Relaxed point defects in Ti8Ru13Ge7 (Cm)

Each is one defect in a periodic cell, named by the atoms that it adds and removes. Nearby atoms may have rearranged, and its site needn't be the most stable one. Unless it was free, the lattice is the bulk crystal's, which may come from another functional.

One Ti vacancy (Ge28Ru52Ti31, net moment 3 μB), relaxed in r2SCAN:
111
Lattice="0 8.5613 0 9.3421 2.1403 -0.0003 7.8691 17.1226 -19.4648" pbc="T T T"
Ge 15.787 21.312 -19.151
Ge 15.789 25.776 -19.153
Ru 14.249 19.266 -18.792
Ru 14.34 23.541 -18.813
Ti 12.774 21.413 -18.461
Ti 12.808 25.672 -18.45
Ru 11.302 19.256 -18.102
Ru 11.317 23.549 -18.105
Ge 9.793 17.122 -17.768
Ge 9.871 21.401 -17.682
Ru 8.364 19.286 -17.388
Ru 8.369 23.519 -17.391
Ti 6.944 17.124 -17.162
Ti 6.881 21.401 -17.006
Ru 14.761 17.129 -16.708
Ru 14.75 21.396 -16.711
Ge 13.282 19.261 -16.382
Ge 13.289 23.545 -16.387
Ru 11.8 17.12 -16.033
Ru 11.815 21.405 -16.017
Ti 10.336 14.986 -15.669
Ti 10.335 19.258 -15.671
Ru 8.862 17.122 -15.319
Ru 8.868 21.402 -15.269
Ge 7.394 14.989 -14.979
Ge 7.39 19.256 -14.979
Ru 15.269 19.262 -14.665
Ru 5.913 21.404 -14.623
Ti 13.781 17.127 -14.299
Ti 13.789 21.399 -14.292
Ru 12.308 14.982 -13.96
Ru 12.307 19.262 -13.96
Ge 10.837 17.122 -13.597
Ge 10.843 21.404 -13.585
Ru 9.361 14.987 -13.232
Ru 9.362 19.258 -13.231
Ti 7.886 12.841 -12.879
Ti 7.884 17.122 -12.897
Ru 6.424 14.983 -12.562
Ru 6.426 19.261 -12.559
Ge 14.274 14.982 -12.229
Ge 14.282 19.262 -12.246
Ru 12.807 12.839 -11.834
Ru 12.805 17.125 -11.839
Ti 11.304 14.984 -11.538
Ti 11.302 19.261 -11.535
Ru 9.834 12.842 -11.156
Ru 9.833 17.122 -11.158
Ge 8.386 10.7 -10.799
Ge 8.386 14.984 -10.801
Ru 6.888 17.122 -10.451
Ru 6.887 12.842 -10.445
Ti 5.485 10.699 -10.119
Ti 5.483 14.983 -10.124
Ti 3.957 12.843 -9.757
Ti 3.958 17.123 -9.759
Ge 11.776 12.841 -9.395
Ge 11.774 17.125 -9.4
Ru 10.351 10.702 -9.058
Ru 10.353 14.982 -9.06
Ti 8.862 12.841 -8.71
Ti 8.86 17.124 -8.713
Ru 7.405 10.702 -8.356
Ru 7.403 14.982 -8.358
Ge 5.927 8.563 -7.981
Ge 5.923 12.84 -7.975
Ru 4.428 10.701 -7.669
Ru 4.425 14.984 -7.676
Ti 2.948 8.563 -7.264
Ti 2.954 12.841 -7.274
Ru 10.81 8.562 -6.95
Ru 10.81 12.842 -6.947
Ge 9.346 10.702 -6.613
Ge 9.346 14.983 -6.627
Ru 7.867 8.567 -6.284
Ru 7.867 12.837 -6.283
Ti 6.387 6.42 -5.93
Ti 6.392 10.703 -5.913
Ru 4.926 8.562 -5.551
Ru 4.919 12.842 -5.542
Ge 3.446 6.423 -5.215
Ge 3.46 10.701 -5.203
Ru 1.967 8.564 -4.861
Ru 1.973 12.84 -4.881
Ti 9.837 8.565 -4.535
Ti 9.835 12.839 -4.534
Ru 8.347 6.421 -4.24
Ru 8.365 10.702 -4.192
Ge 6.893 8.569 -3.841
Ge 6.89 12.836 -3.843
Ru 5.412 6.418 -3.49
Ru 5.443 10.706 -3.46
Ti 3.925 4.276 -3.104
Ti 3.951 8.567 -3.129
Ru 2.465 6.428 -2.79
Ru 2.462 10.695 -2.788
Ge 10.323 6.423 -2.52
Ge 10.292 10.702 -2.409
Ru 8.848 4.306 -2.12
Ru 8.855 8.538 -2.122
Ti 7.343 6.426 -1.804
Ti 7.468 10.7 -1.692
Ru 5.894 4.275 -1.408
Ru 5.914 8.569 -1.414
Ge 4.417 2.162 -1.053
Ge 4.425 6.399 -1.053
Ru 2.81 4.283 -0.678
Ru 2.979 8.56 -0.717
Ti 1.395 6.612 -0.35
Ti 1.395 1.946 -0.346
Ti 0.08 4.28 -0.038
